Relaxed crystal structures

KH2SeI (Pmma), relaxed in rev-vdW-DF2:
{"group": "Pmma", "cell": {"a": 9.521, "b": 4.961, "c": 6.508}, "sites": [["K", "2a", 0, 0, 0], ["H", "4k", 0.25, 0.2145, 0.4608], ["Se", "2e", 0.25, 0, 0.6232], ["I", "2f", 0.25, 0.5, 0.0957]]}

KPt2Se3 (R-3m), relaxed in rev-vdW-DF2:
{"group": "R-3m", "cell": {"a": 7.461, "c": 18.895}, "sites": [["Pt", "3a", 0, 0, 0], ["Pt", "9e", 0.5, 0, 0], ["Se", "18h", 0.171, 0.342, 0.0665], ["K", "6c", 0, 0, 0.2009]]}

KCu2Se2 (I4/mmm), relaxed in rev-vdW-DF2:
{"group": "I4/mmm", "cell": {"a": 3.948, "c": 13.61}, "sites": [["K", "2a", 0, 0, 0], ["Cu", "4d", 0, 0.5, 0.25], ["Se", "4e", 0, 0, 0.3588]]}

KBe2AsSe (I4mm), relaxed in rev-vdW-DF2:
{"group": "I4mm", "cell": {"a": 3.761, "c": 13.806}, "sites": [["K", "2a", 0, 0, 0], ["Be", "4b", 0, 0.5, 0.2384], ["Se", "2a", 0, 0, 0.3418], ["As", "2a", 0, 0, 0.6478]]}

BeSe (P4/nmm), relaxed in rev-vdW-DF2:
{"group": "P4/nmm", "origin": 1, "cell": {"a": 3.629, "c": 5.623}, "sites": [["Be", "2a", 0, 0, 0], ["Se", "2c", 0, 0.5, 0.2406]]}

KBe4AsSe3 (Amm2), relaxed in rev-vdW-DF2:
{"group": "Amm2", "cell": {"a": 5.187, "b": 5.194, "c": 14.29}, "sites": [["Be", "8f", 0.2375, 0.241, 0], ["As", "2a", 0, 0, 0.0968], ["Se", "2b", 0.5, 0, 0.5868], ["Se", "2b", 0.5, 0, 0.9032], ["Se", "2a", 0, 0, 0.4019], ["K", "2b", 0.5, 0, 0.2445]]}

KCu4Se3 (P4/mmm), relaxed in rev-vdW-DF2:
{"group": "P4/mmm", "cell": {"a": 3.983, "c": 9.773}, "sites": [["K", "1a", 0, 0, 0], ["Se", "2h", 0.5, 0.5, 0.1932], ["Cu", "4i", 0, 0.5, 0.3358], ["Se", "1b", 0, 0, 0.5]]}

KCuThSe3 (Cmcm), relaxed in rev-vdW-DF2:
{"group": "Cmcm", "cell": {"a": 4.191, "b": 14.298, "c": 10.873}, "sites": [["K", "4c", 0, 0.7469, 0.25], ["Th", "4a", 0, 0, 0], ["Cu", "4c", 0, 0.4691, 0.25], ["Se", "8f", 0, 0.3678, 0.0667], ["Se", "4c", 0, 0.0707, 0.25]]}

KBe4As2Se2 (Amm2), relaxed in rev-vdW-DF2:
{"group": "Amm2", "cell": {"a": 5.035, "b": 5.036, "c": 14.949}, "sites": [["Be", "8f", 0.2496, 0.2481, 0], ["As", "2a", 0, 0, 0.0968], ["As", "2b", 0.5, 0, 0.5959], ["Se", "2b", 0.5, 0, 0.9042], ["Se", "2a", 0, 0, 0.4042], ["K", "2b", 0.5, 0, 0.2454]]}

BaBe4As2Se2 (Amm2), relaxed in rev-vdW-DF2:
{"group": "Amm2", "cell": {"a": 5.259, "b": 5.214, "c": 13.832}, "sites": [["Be", "8f", 0.2429, 0.2519, 0], ["As", "2a", 0, 0, 0.094], ["As", "2b", 0.5, 0, 0.5908], ["Se", "2b", 0.5, 0, 0.8982], ["Se", "2a", 0, 0, 0.3945], ["Ba", "2b", 0.5, 0, 0.2357]]}

KBe4AsSe3 (Amm2), relaxed in r2SCAN:
{"group": "Amm2", "cell": {"a": 5.202, "b": 5.225, "c": 14.532}, "sites": [["Be", "8f", 0.238, 0.2413, 0], ["As", "2a", 0, 0, 0.0939], ["Se", "2b", 0.5, 0, 0.5846], ["Se", "2b", 0.5, 0, 0.9058], ["Se", "2a", 0, 0, 0.4047], ["K", "2b", 0.5, 0, 0.2443]]}

KBe4AsSe3 (Amm2), relaxed in r2SCAN+rVV10:
{"group": "Amm2", "cell": {"a": 5.192, "b": 5.202, "c": 14.236}, "sites": [["Be", "8f", 0.238, 0.2414, 0], ["As", "2a", 0, 0, 0.0962], ["Se", "2b", 0.5, 0, 0.5867], ["Se", "2b", 0.5, 0, 0.9036], ["Se", "2a", 0, 0, 0.4024], ["K", "2b", 0.5, 0, 0.2451]]}
